Relaxed structures from a DFT study of S at the Σ13 (431)[-111] symmetric tilt grain boundary in bcc Mo

They can include metastable forms and reference structures, such as a clean host or a free molecule. Learned potentials proposed many of the starting structures, and made any amorphous part.

A periodic cell (Mo159S), relaxed in r2SCAN with the first 24 atoms held:
160
Lattice="10.9146 0 0 -4.5478 9.2756 0 0 0 25.2111" pbc="T T T"
Mo 1.447 1.663 0.618
Mo 4.175 1.663 0.618
Mo 6.904 1.663 0.618
Mo 9.633 1.663 0.618
Mo -2.049 4.208 0.898
Mo 0.68 4.208 0.898
Mo 3.409 4.208 0.898
Mo 6.138 4.208 0.898
Mo -2.865 6.838 1.715
Mo -0.137 6.838 1.715
Mo 2.592 6.838 1.715
Mo 5.321 6.838 1.715
Mo -0.591 2.2 23.496
Mo 2.138 2.2 23.496
Mo 4.866 2.2 23.496
Mo 7.595 2.2 23.496
Mo -4.323 8.845 24.313
Mo -1.594 8.845 24.313
Mo 1.135 8.845 24.313
Mo 3.864 8.845 24.313
Mo -0.827 6.301 24.593
Mo 1.902 6.301 24.593
Mo 4.63 6.301 24.593
Mo 7.359 6.301 24.593
Mo -3.894 9.235 2.325
Mo -1.166 9.235 2.328
Mo 1.563 9.235 2.326
Mo 4.291 9.236 2.328
Mo -0.271 2.503 2.942
Mo 2.457 2.504 2.942
Mo 5.185 2.505 2.942
Mo 7.915 2.503 2.944
Mo -1.13 4.96 3.452
Mo 1.6 4.96 3.453
Mo 4.327 4.96 3.452
Mo 7.057 4.959 3.451
Mo -2.064 7.46 4.163
Mo 0.672 7.456 4.156
Mo 3.396 7.459 4.157
Mo 6.126 7.454 4.155
Mo 1.573 0.682 4.774
Mo 4.302 0.682 4.768
Mo 7.03 0.683 4.77
Mo 9.763 0.678 4.773
Mo 0.648 3.184 5.373
Mo 3.374 3.182 5.376
Mo 6.102 3.185 5.375
Mo 8.834 3.183 5.374
Mo -0.233 5.664 5.966
Mo 2.495 5.662 5.973
Mo 5.223 5.67 5.963
Mo 7.953 5.664 5.971
Mo -1.158 8.165 6.623
Mo 1.56 8.169 6.633
Mo 4.289 8.168 6.633
Mo -3.892 8.173 6.65
Mo -0.236 1.383 7.221
Mo 2.495 1.377 7.22
Mo 5.226 1.378 7.219
Mo 7.955 1.381 7.221
Mo -1.154 3.879 7.837
Mo 1.561 3.886 7.836
Mo 4.289 3.875 7.836
Mo 7.019 3.878 7.824
Mo -2.072 6.369 8.446
Mo 6.105 6.365 8.442
Mo 0.663 6.377 8.453
Mo 3.381 6.368 8.451
Mo -2.993 8.861 9.113
Mo -0.286 8.877 9.127
Mo 2.469 8.88 9.131
Mo 5.182 8.866 9.14
Mo 0.692 2.032 9.645
Mo 3.413 2.083 9.623
Mo 8.864 2.075 9.643
Mo 6.142 2.063 9.651
Mo -0.231 4.606 10.317
Mo 2.479 4.59 10.324
Mo 5.224 4.612 10.293
Mo 7.95 4.586 10.281
Mo -1.264 6.973 10.87
Mo 1.472 7.019 10.898
Mo 4.179 7.004 10.9
Mo 6.926 6.991 10.892
Mo 10.599 0.299 11.597
Mo 5.175 0.358 11.601
Mo 7.939 0.368 11.643
Mo 1.739 2.819 12.012
Mo -0.996 2.877 11.998
Mo 4.477 2.922 11.98
Mo 7.181 2.906 11.997
S 2.848 0.713 12.701
Mo 4.924 7.632 13.216
Mo -3.257 7.704 13.171
Mo -0.557 7.689 13.196
Mo 2.195 7.663 13.211
Mo -2.491 5.142 13.416
Mo 0.239 5.129 13.417
Mo 2.937 5.101 13.436
Mo 5.698 5.108 13.442
Mo 9.227 2.5 14.346
Mo 1.011 2.519 14.38
Mo 3.779 2.525 14.384
Mo 6.513 2.497 14.351
Mo 7.549 0.072 14.939
Mo 10.267 0.083 14.938
Mo 2.091 0.079 15.016
Mo 4.849 0.081 14.966
Mo -1.547 6.793 15.525
Mo 1.172 6.793 15.514
Mo 3.912 6.798 15.535
Mo 6.658 6.806 15.513
Mo -0.705 4.349 16.054
Mo 2.023 4.354 16.056
Mo 4.764 4.359 16.065
Mo 7.486 4.351 16.052
Mo 0.228 1.835 16.793
Mo 2.965 1.847 16.807
Mo 5.695 1.839 16.786
Mo 8.419 1.833 16.778
Mo -3.404 8.596 17.401
Mo -0.663 8.6 17.387
Mo 2.059 8.6 17.375
Mo 4.793 8.597 17.374
Mo -2.48 6.101 17.975
Mo 0.248 6.099 17.973
Mo 2.974 6.104 17.973
Mo 5.708 6.098 17.98
Mo -1.603 3.611 18.574
Mo 1.125 3.613 18.579
Mo 3.857 3.615 18.582
Mo 6.588 3.611 18.574
Mo 7.521 1.088 19.245
Mo 10.246 1.09 19.249
Mo 2.063 1.089 19.256
Mo 4.794 1.09 19.25
Mo -1.604 7.872 19.837
Mo 1.123 7.875 19.835
Mo 3.85 7.874 19.834
Mo 6.579 7.873 19.835
Mo -0.687 5.372 20.436
Mo 2.041 5.371 20.437
Mo 4.771 5.37 20.434
Mo 7.501 5.37 20.438
Mo 0.226 2.863 21.055
Mo 2.956 2.864 21.057
Mo 5.685 2.863 21.055
Mo 8.413 2.863 21.055
Mo 1.158 0.353 21.756
Mo 3.888 0.352 21.757
Mo 6.617 0.352 21.756
Mo 9.343 0.352 21.757
Mo -2.534 7.168 22.269
Mo 0.194 7.168 22.271
Mo 2.922 7.167 22.268
Mo 5.65 7.168 22.269
Mo -1.618 4.614 22.884
Mo 1.11 4.613 22.882
Mo 3.84 4.614 22.884
Mo 6.569 4.612 22.882

A slab (Mo160S), relaxed in r2SCAN with the first 24 atoms held:
161
Lattice="10.9146 0 0 -4.5478 9.2756 0 0 0 36.94" pbc="T T F"
Mo -0.585 2.224 16.757
Mo 2.144 2.224 16.757
Mo 4.873 2.224 16.757
Mo 7.601 2.224 16.757
Mo -4.319 8.871 17.565
Mo -1.59 8.871 17.565
Mo 1.139 8.871 17.565
Mo 3.868 8.871 17.565
Mo -0.819 6.332 17.856
Mo 1.911 6.332 17.856
Mo 4.639 6.332 17.856
Mo 7.368 6.332 17.856
Mo 1.452 1.682 19.084
Mo 4.18 1.682 19.084
Mo 6.909 1.682 19.084
Mo 9.638 1.682 19.084
Mo -2.052 4.222 19.363
Mo 0.677 4.222 19.363
Mo 3.405 4.222 19.363
Mo 6.134 4.222 19.363
Mo -2.862 6.845 20.187
Mo -0.134 6.845 20.187
Mo 2.595 6.845 20.187
Mo 5.324 6.845 20.187
Mo -3.422 7.448 6.495
Mo -0.693 7.448 6.495
Mo 2.036 7.448 6.495
Mo 4.764 7.448 6.495
Mo 0.18 5.029 7.018
Mo 2.908 5.029 7.018
Mo 5.637 5.029 7.018
Mo 8.366 5.029 7.018
Mo 1.141 2.527 7.619
Mo 3.87 2.527 7.619
Mo 6.598 2.527 7.619
Mo 9.327 2.527 7.619
Mo 2.033 0.052 8.11
Mo 4.762 0.052 8.11
Mo 7.491 0.052 8.11
Mo 10.219 0.052 8.11
Mo -1.567 6.814 8.77
Mo 1.161 6.814 8.77
Mo 3.89 6.814 8.77
Mo 6.619 6.814 8.77
Mo -0.68 4.311 9.372
Mo 2.049 4.311 9.372
Mo 4.777 4.311 9.372
Mo 7.506 4.311 9.372
Mo 0.263 1.812 9.998
Mo 2.992 1.812 9.999
Mo 5.721 1.812 9.998
Mo 8.449 1.812 9.998
Mo -3.395 8.61 10.602
Mo -0.666 8.61 10.602
Mo 2.062 8.61 10.602
Mo 4.791 8.61 10.602
Mo -2.492 6.097 11.257
Mo 0.236 6.097 11.257
Mo 2.965 6.097 11.257
Mo 5.694 6.097 11.257
Mo -1.598 3.587 11.849
Mo 1.131 3.587 11.849
Mo 3.86 3.587 11.849
Mo 6.588 3.587 11.849
Mo 2.063 1.083 12.498
Mo 4.792 1.083 12.498
Mo 7.52 1.083 12.498
Mo 10.249 1.083 12.498
Mo -1.614 7.886 13.09
Mo 1.115 7.886 13.09
Mo 3.844 7.886 13.09
Mo 6.572 7.886 13.09
Mo -0.675 5.38 13.701
Mo 2.054 5.38 13.701
Mo 4.783 5.38 13.701
Mo 7.511 5.38 13.701
Mo 0.236 2.874 14.312
Mo 2.965 2.874 14.312
Mo 5.694 2.874 14.312
Mo 8.422 2.874 14.312
Mo 1.163 0.369 15.008
Mo 3.892 0.369 15.008
Mo 6.621 0.369 15.008
Mo 9.35 0.369 15.008
Mo -2.529 7.183 15.521
Mo 0.199 7.183 15.522
Mo 2.928 7.183 15.521
Mo 5.657 7.182 15.521
Mo -1.61 4.632 16.148
Mo 1.12 4.631 16.149
Mo 3.848 4.632 16.149
Mo 6.577 4.631 16.148
Mo -3.89 9.255 20.793
Mo -1.16 9.255 20.793
Mo 1.569 9.255 20.791
Mo 4.298 9.255 20.793
Mo -0.261 2.531 21.415
Mo 2.468 2.531 21.416
Mo 5.196 2.531 21.416
Mo 7.923 2.532 21.415
Mo -1.117 4.99 21.927
Mo 1.615 4.991 21.931
Mo 4.345 4.99 21.928
Mo 7.07 4.992 21.933
Mo -2.043 7.498 22.63
Mo 0.686 7.496 22.63
Mo 3.415 7.497 22.632
Mo 6.143 7.496 22.632
Mo 1.593 0.727 23.234
Mo 4.324 0.727 23.241
Mo 7.051 0.727 23.239
Mo 9.775 0.725 23.239
Mo 0.655 3.232 23.845
Mo 3.387 3.231 23.848
Mo 6.112 3.232 23.849
Mo 8.841 3.235 23.847
Mo -0.212 5.712 24.438
Mo 2.521 5.703 24.433
Mo 5.236 5.706 24.445
Mo 7.967 5.706 24.443
Mo -3.881 8.21 25.094
Mo -1.152 8.217 25.085
Mo 1.583 8.211 25.092
Mo 4.308 8.208 25.099
Mo -0.218 1.44 25.672
Mo 2.508 1.44 25.685
Mo 5.236 1.442 25.692
Mo 7.961 1.444 25.686
Mo -1.132 3.945 26.332
Mo 1.608 3.95 26.327
Mo 4.335 3.953 26.338
Mo 7.05 3.966 26.332
Mo -2.02 6.44 26.938
Mo 0.696 6.417 26.893
Mo 3.437 6.44 26.963
Mo 6.153 6.443 26.954
Mo -2.957 8.933 27.562
Mo -0.213 8.925 27.583
Mo 2.502 8.935 27.572
Mo 5.219 8.94 27.585
Mo 8.905 2.197 28.132
Mo 3.452 2.144 28.177
Mo 0.709 2.155 28.167
Mo 6.174 2.153 28.19
Mo -0.237 4.682 28.802
Mo 2.481 4.655 28.81
Mo 5.199 4.681 28.831
Mo 7.937 4.681 28.822
Mo -1.138 7.148 29.308
Mo 1.544 7.08 29.327
Mo 7.017 7.169 29.322
Mo 4.315 7.132 29.404
Mo 2.478 0.365 29.916
Mo 10.651 0.383 29.921
Mo 5.192 0.369 30.003
Mo 7.972 0.448 29.963
Mo -1.151 2.824 30.423
Mo 1.58 2.796 30.438
Mo 7.054 2.832 30.446
Mo 4.307 2.796 30.453
S 2.448 8.047 31.319

A slab (Mo160S), relaxed in r2SCAN with the first 24 atoms held:
161
Lattice="10.9146 0 0 -4.5478 9.2756 0 0 0 36.94" pbc="T T F"
Mo -0.585 2.224 16.757
Mo 2.144 2.224 16.757
Mo 4.873 2.224 16.757
Mo 7.601 2.224 16.757
Mo -4.319 8.871 17.565
Mo -1.59 8.871 17.565
Mo 1.139 8.871 17.565
Mo 3.868 8.871 17.565
Mo -0.819 6.332 17.856
Mo 1.911 6.332 17.856
Mo 4.639 6.332 17.856
Mo 7.368 6.332 17.856
Mo 1.452 1.682 19.084
Mo 4.18 1.682 19.084
Mo 6.909 1.682 19.084
Mo 9.638 1.682 19.084
Mo -2.052 4.222 19.363
Mo 0.677 4.222 19.363
Mo 3.405 4.222 19.363
Mo 6.134 4.222 19.363
Mo -2.862 6.845 20.187
Mo -0.134 6.845 20.187
Mo 2.595 6.845 20.187
Mo 5.324 6.845 20.187
S 3.322 0.594 6.095
Mo -3.485 7.42 6.462
Mo 2.037 7.419 6.481
Mo 4.762 7.445 6.493
Mo -0.666 7.462 6.501
Mo 0.191 4.974 6.985
Mo 2.914 5.012 7.018
Mo 5.634 5.024 7.026
Mo 8.38 5.05 7.01
Mo 1.094 2.55 7.596
Mo 3.861 2.522 7.556
Mo 6.61 2.544 7.63
Mo 9.319 2.512 7.619
Mo 1.99 0.035 8.138
Mo 7.479 0.039 8.103
Mo 10.214 0.044 8.118
Mo 4.807 0.054 8.095
Mo -1.57 6.8 8.773
Mo 1.153 6.794 8.762
Mo 3.884 6.808 8.773
Mo 6.615 6.809 8.763
Mo -0.678 4.297 9.365
Mo 2.053 4.3 9.363
Mo 4.783 4.335 9.391
Mo 7.508 4.308 9.371
Mo 0.259 1.807 9.994
Mo 2.993 1.809 9.996
Mo 5.709 1.82 9.993
Mo 8.445 1.807 10.004
Mo -3.41 8.596 10.625
Mo -0.675 8.608 10.587
Mo 2.053 8.606 10.595
Mo 4.784 8.605 10.603
Mo -2.494 6.095 11.252
Mo 0.234 6.091 11.251
Mo 2.959 6.094 11.258
Mo 5.69 6.089 11.256
Mo -1.598 3.583 11.849
Mo 1.128 3.583 11.846
Mo 3.855 3.585 11.846
Mo 6.59 3.582 11.852
Mo 2.06 1.082 12.496
Mo 4.788 1.079 12.491
Mo 7.516 1.08 12.497
Mo 10.243 1.082 12.504
Mo -1.61 7.882 13.095
Mo 1.112 7.884 13.087
Mo 3.841 7.883 13.089
Mo 6.571 7.887 13.091
Mo -0.676 5.377 13.699
Mo 2.052 5.377 13.701
Mo 4.78 5.376 13.699
Mo 7.51 5.377 13.7
Mo 0.236 2.873 14.312
Mo 2.965 2.871 14.31
Mo 5.691 2.871 14.311
Mo 8.42 2.871 14.314
Mo 1.162 0.367 15.007
Mo 3.891 0.368 15.005
Mo 6.618 0.367 15.006
Mo 9.348 0.368 15.009
Mo -2.529 7.182 15.52
Mo 0.2 7.18 15.522
Mo 2.927 7.181 15.52
Mo 5.655 7.181 15.522
Mo -1.609 4.632 16.148
Mo 1.119 4.631 16.148
Mo 3.847 4.631 16.15
Mo 6.576 4.632 16.147
Mo -3.89 9.255 20.792
Mo -1.161 9.255 20.793
Mo 1.568 9.255 20.792
Mo 4.296 9.254 20.792
Mo -0.263 2.531 21.416
Mo 2.465 2.531 21.416
Mo 5.194 2.531 21.416
Mo 7.923 2.531 21.416
Mo -1.116 4.99 21.931
Mo 1.612 4.99 21.93
Mo 4.341 4.99 21.93
Mo 7.07 4.99 21.93
Mo -2.045 7.495 22.629
Mo 0.684 7.495 22.629
Mo 3.413 7.495 22.63
Mo 6.141 7.495 22.629
Mo 1.591 0.725 23.238
Mo 4.319 0.725 23.238
Mo 7.048 0.725 23.238
Mo 9.777 0.725 23.238
Mo 0.652 3.231 23.849
Mo 3.381 3.231 23.849
Mo 6.109 3.231 23.848
Mo 8.838 3.231 23.849
Mo -0.219 5.703 24.441
Mo 2.509 5.703 24.441
Mo 5.238 5.703 24.441
Mo 7.967 5.703 24.441
Mo -3.881 8.207 25.09
Mo -1.152 8.207 25.09
Mo 1.577 8.207 25.09
Mo 4.306 8.207 25.09
Mo -0.228 1.441 25.683
Mo 2.501 1.441 25.683
Mo 5.23 1.441 25.683
Mo 7.958 1.441 25.683
Mo -1.13 3.953 26.337
Mo 1.598 3.953 26.337
Mo 4.327 3.953 26.337
Mo 7.056 3.953 26.337
Mo -2.02 6.431 26.941
Mo 0.709 6.431 26.941
Mo 3.437 6.431 26.941
Mo 6.166 6.431 26.941
Mo -2.964 8.93 27.567
Mo -0.235 8.93 27.567
Mo 2.494 8.93 27.567
Mo 5.222 8.93 27.567
Mo 0.697 2.156 28.17
Mo 3.425 2.156 28.17
Mo 6.154 2.156 28.17
Mo 8.883 2.156 28.17
Mo -0.251 4.67 28.83
Mo 2.478 4.67 28.83
Mo 5.207 4.67 28.83
Mo 7.935 4.67 28.83
Mo -1.143 7.145 29.321
Mo 1.586 7.145 29.321
Mo 4.314 7.145 29.321
Mo 7.043 7.145 29.321
Mo 2.443 0.371 29.922
Mo 5.172 0.371 29.921
Mo 7.9 0.371 29.921
Mo 10.629 0.371 29.921
Mo -1.158 2.791 30.444
Mo 1.57 2.791 30.445
Mo 4.299 2.791 30.444
Mo 7.028 2.791 30.445

A slab (Mo160S), relaxed in r2SCAN with the first 24 atoms held:
161
Lattice="10.9146 0 0 -4.5478 9.2756 0 0 0 36.94" pbc="T T F"
Mo -0.585 2.224 16.757
Mo 2.144 2.224 16.757
Mo 4.873 2.224 16.757
Mo 7.601 2.224 16.757
Mo -4.319 8.871 17.565
Mo -1.59 8.871 17.565
Mo 1.139 8.871 17.565
Mo 3.868 8.871 17.565
Mo -0.819 6.332 17.856
Mo 1.911 6.332 17.856
Mo 4.639 6.332 17.856
Mo 7.368 6.332 17.856
Mo 1.452 1.682 19.084
Mo 4.18 1.682 19.084
Mo 6.909 1.682 19.084
Mo 9.638 1.682 19.084
Mo -2.052 4.222 19.363
Mo 0.677 4.222 19.363
Mo 3.405 4.222 19.363
Mo 6.134 4.222 19.363
Mo -2.862 6.845 20.187
Mo -0.134 6.845 20.187
Mo 2.595 6.845 20.187
Mo 5.324 6.845 20.187
Mo -3.421 7.449 6.495
Mo -0.693 7.449 6.495
Mo 2.036 7.449 6.495
Mo 4.765 7.449 6.495
Mo 0.18 5.029 7.018
Mo 2.909 5.029 7.018
Mo 5.637 5.029 7.018
Mo 8.366 5.029 7.018
Mo 1.142 2.527 7.618
Mo 3.87 2.527 7.618
Mo 6.599 2.527 7.618
Mo 9.328 2.527 7.618
Mo 2.034 0.052 8.11
Mo 4.762 0.052 8.11
Mo 7.491 0.052 8.11
Mo 10.22 0.052 8.11
Mo -1.567 6.814 8.769
Mo 1.162 6.814 8.77
Mo 3.89 6.814 8.769
Mo 6.619 6.814 8.769
Mo -0.68 4.311 9.372
Mo 2.049 4.311 9.372
Mo 4.778 4.311 9.372
Mo 7.506 4.311 9.372
Mo 0.264 1.812 9.999
Mo 2.992 1.812 9.998
Mo 5.721 1.812 9.998
Mo 8.45 1.812 9.999
Mo -3.395 8.61 10.602
Mo -0.666 8.61 10.602
Mo 2.063 8.61 10.602
Mo 4.791 8.61 10.602
Mo -2.492 6.098 11.257
Mo 0.237 6.098 11.257
Mo 2.965 6.098 11.257
Mo 5.694 6.097 11.256
Mo -1.597 3.588 11.849
Mo 1.131 3.588 11.849
Mo 3.86 3.587 11.849
Mo 6.589 3.587 11.849
Mo 2.063 1.083 12.498
Mo 4.792 1.083 12.498
Mo 7.52 1.083 12.498
Mo 10.249 1.083 12.498
Mo -1.613 7.887 13.09
Mo 1.115 7.886 13.09
Mo 3.844 7.886 13.09
Mo 6.573 7.886 13.09
Mo -0.674 5.38 13.701
Mo 2.055 5.38 13.701
Mo 4.783 5.38 13.701
Mo 7.512 5.38 13.701
Mo 0.237 2.874 14.312
Mo 2.966 2.874 14.312
Mo 5.694 2.874 14.312
Mo 8.423 2.874 14.312
Mo 1.164 0.369 15.008
Mo 3.893 0.369 15.007
Mo 6.621 0.369 15.008
Mo 9.35 0.369 15.008
Mo -2.529 7.183 15.521
Mo 0.2 7.183 15.522
Mo 2.928 7.183 15.521
Mo 5.657 7.183 15.522
Mo -1.609 4.632 16.149
Mo 1.12 4.631 16.149
Mo 3.849 4.632 16.149
Mo 6.577 4.631 16.148
Mo -3.889 9.255 20.792
Mo -1.161 9.256 20.794
Mo 1.567 9.255 20.793
Mo 4.295 9.256 20.793
Mo -0.262 2.531 21.416
Mo 2.466 2.532 21.416
Mo 5.194 2.531 21.417
Mo 7.923 2.532 21.417
Mo -1.115 4.991 21.93
Mo 1.614 4.991 21.931
Mo 4.341 4.99 21.929
Mo 7.07 4.991 21.93
Mo -2.046 7.497 22.632
Mo 0.687 7.495 22.628
Mo 3.412 7.496 22.631
Mo 6.141 7.495 22.625
Mo 1.592 0.727 23.24
Mo 4.32 0.728 23.241
Mo 7.047 0.727 23.238
Mo 9.779 0.726 23.237
Mo 0.657 3.233 23.849
Mo 8.839 3.234 23.845
Mo 3.383 3.234 23.851
Mo 6.108 3.233 23.851
Mo -0.216 5.706 24.44
Mo 2.511 5.704 24.442
Mo 5.239 5.707 24.442
Mo 7.968 5.708 24.437
Mo -3.877 8.217 25.097
Mo -1.141 8.209 25.088
Mo 1.576 8.213 25.095
Mo 4.307 8.209 25.089
Mo 2.508 1.445 25.69
Mo 5.23 1.444 25.69
Mo 7.961 1.444 25.68
Mo -0.228 1.452 25.682
Mo -1.131 3.959 26.331
Mo 1.604 3.955 26.343
Mo 4.328 3.954 26.343
Mo 7.061 3.96 26.332
Mo -2.013 6.443 26.933
Mo 0.716 6.434 26.943
Mo 3.44 6.438 26.939
Mo 6.162 6.433 26.936
Mo -2.963 8.922 27.538
Mo -0.238 8.936 27.588
Mo 2.494 8.938 27.569
Mo 5.223 8.933 27.569
Mo 0.687 2.139 28.165
Mo 3.415 2.157 28.194
Mo 6.158 2.159 28.165
Mo 8.884 2.169 28.163
Mo 2.487 4.648 28.849
Mo -0.24 4.677 28.814
Mo 5.236 4.705 28.82
Mo 7.941 4.676 28.821
Mo 1.592 7.135 29.321
Mo -1.146 7.16 29.329
Mo 4.319 7.151 29.326
Mo 7.066 7.17 29.308
Mo 5.227 0.341 29.948
Mo 7.908 0.376 29.913
Mo 10.643 0.382 29.903
Mo 2.464 0.343 29.978
Mo -1.152 2.826 30.441
Mo 1.461 2.823 30.491
Mo 4.407 2.79 30.459
Mo 7.007 2.817 30.452
S 2.936 1.637 32.016

A slab (Mo160S), relaxed in r2SCAN with the first 24 atoms held:
161
Lattice="10.9146 0 0 -4.5478 9.2756 0 0 0 36.94" pbc="T T F"
Mo -0.585 2.224 16.757
Mo 2.144 2.224 16.757
Mo 4.873 2.224 16.757
Mo 7.601 2.224 16.757
Mo -4.319 8.871 17.565
Mo -1.59 8.871 17.565
Mo 1.139 8.871 17.565
Mo 3.868 8.871 17.565
Mo -0.819 6.332 17.856
Mo 1.911 6.332 17.856
Mo 4.639 6.332 17.856
Mo 7.368 6.332 17.856
Mo 1.452 1.682 19.084
Mo 4.18 1.682 19.084
Mo 6.909 1.682 19.084
Mo 9.638 1.682 19.084
Mo -2.052 4.222 19.363
Mo 0.677 4.222 19.363
Mo 3.405 4.222 19.363
Mo 6.134 4.222 19.363
Mo -2.862 6.845 20.187
Mo -0.134 6.845 20.187
Mo 2.595 6.845 20.187
Mo 5.324 6.845 20.187
S -0.722 3.419 5.62
Mo -3.418 7.448 6.486
Mo 4.771 7.448 6.501
Mo -0.67 7.483 6.492
Mo 2.039 7.475 6.515
Mo 8.384 5.019 6.934
Mo 2.928 5.035 7.018
Mo 5.668 5.017 7.023
Mo 0.248 5.099 6.975
Mo 1.138 2.508 7.533
Mo 3.841 2.546 7.617
Mo 6.6 2.524 7.63
Mo 9.282 2.455 7.611
Mo 10.219 0.03 8.129
Mo 2.022 0.057 8.107
Mo 4.76 0.057 8.116
Mo 7.502 0.058 8.137
Mo -1.551 6.805 8.748
Mo 1.18 6.849 8.806
Mo 3.899 6.806 8.771
Mo 6.642 6.796 8.761
Mo -0.674 4.311 9.367
Mo 2.042 4.316 9.353
Mo 4.781 4.309 9.376
Mo 7.525 4.301 9.355
Mo 0.26 1.816 9.975
Mo 2.976 1.82 9.984
Mo 5.718 1.816 10.001
Mo 8.433 1.794 10.046
Mo -3.39 8.605 10.6
Mo -0.674 8.618 10.606
Mo 2.057 8.597 10.606
Mo 4.798 8.602 10.612
Mo -2.488 6.094 11.247
Mo 0.236 6.095 11.252
Mo 2.972 6.092 11.266
Mo 5.699 6.092 11.254
Mo -1.593 3.587 11.847
Mo 1.131 3.584 11.84
Mo 3.857 3.586 11.845
Mo 6.586 3.593 11.854
Mo 2.059 1.083 12.494
Mo 4.79 1.083 12.495
Mo 7.525 1.089 12.5
Mo 10.258 1.079 12.505
Mo -1.613 7.884 13.088
Mo 1.116 7.887 13.091
Mo 3.845 7.884 13.093
Mo 6.577 7.883 13.09
Mo -0.673 5.378 13.699
Mo 2.051 5.377 13.699
Mo 4.784 5.378 13.704
Mo 7.515 5.379 13.698
Mo 0.237 2.873 14.309
Mo 2.966 2.873 14.309
Mo 5.694 2.875 14.31
Mo 8.424 2.872 14.312
Mo 1.167 0.367 15.009
Mo 3.892 0.369 15.005
Mo 6.62 0.367 15.011
Mo 9.351 0.368 15.007
Mo -2.528 7.181 15.521
Mo 0.199 7.182 15.522
Mo 2.929 7.181 15.522
Mo 5.658 7.181 15.522
Mo -1.608 4.631 16.15
Mo 1.121 4.631 16.148
Mo 3.848 4.631 16.148
Mo 6.578 4.631 16.148
Mo -3.889 9.256 20.792
Mo -1.161 9.255 20.794
Mo 1.568 9.256 20.793
Mo 4.297 9.255 20.792
Mo -0.262 2.532 21.416
Mo 2.467 2.532 21.416
Mo 5.195 2.533 21.416
Mo 7.924 2.532 21.416
Mo -1.115 4.992 21.931
Mo 1.614 4.992 21.931
Mo 4.342 4.992 21.931
Mo 7.071 4.992 21.931
Mo -2.043 7.497 22.63
Mo 0.686 7.497 22.63
Mo 3.414 7.497 22.63
Mo 6.143 7.497 22.63
Mo 1.593 0.728 23.238
Mo 4.321 0.728 23.239
Mo 7.05 0.728 23.238
Mo 9.779 0.728 23.238
Mo 0.655 3.234 23.849
Mo 3.383 3.234 23.849
Mo 6.112 3.234 23.849
Mo 8.84 3.234 23.849
Mo -0.217 5.707 24.441
Mo 2.512 5.707 24.441
Mo 5.241 5.707 24.441
Mo 7.97 5.707 24.441
Mo -3.877 8.211 25.091
Mo -1.149 8.211 25.091
Mo 1.58 8.211 25.091
Mo 4.308 8.211 25.091
Mo -0.224 1.446 25.683
Mo 2.504 1.446 25.683
Mo 5.233 1.446 25.683
Mo 7.962 1.446 25.683
Mo -1.127 3.958 26.337
Mo 1.602 3.958 26.337
Mo 4.331 3.958 26.337
Mo 7.059 3.958 26.337
Mo -2.016 6.436 26.941
Mo 0.713 6.436 26.941
Mo 3.441 6.436 26.941
Mo 6.17 6.436 26.941
Mo -2.959 8.935 27.568
Mo -0.231 8.935 27.568
Mo 2.498 8.935 27.568
Mo 5.226 8.935 27.568
Mo 0.701 2.162 28.17
Mo 3.43 2.162 28.17
Mo 6.158 2.162 28.17
Mo 8.887 2.162 28.17
Mo -0.246 4.676 28.83
Mo 2.483 4.676 28.83
Mo 5.211 4.676 28.83
Mo 7.94 4.676 28.83
Mo -1.138 7.151 29.321
Mo 1.591 7.151 29.322
Mo 4.319 7.151 29.321
Mo 7.048 7.151 29.321
Mo 2.448 0.377 29.922
Mo 5.177 0.377 29.922
Mo 7.905 0.377 29.922
Mo 10.634 0.377 29.922
Mo -1.153 2.796 30.445
Mo 1.576 2.797 30.445
Mo 4.304 2.797 30.445
Mo 7.033 2.797 30.445
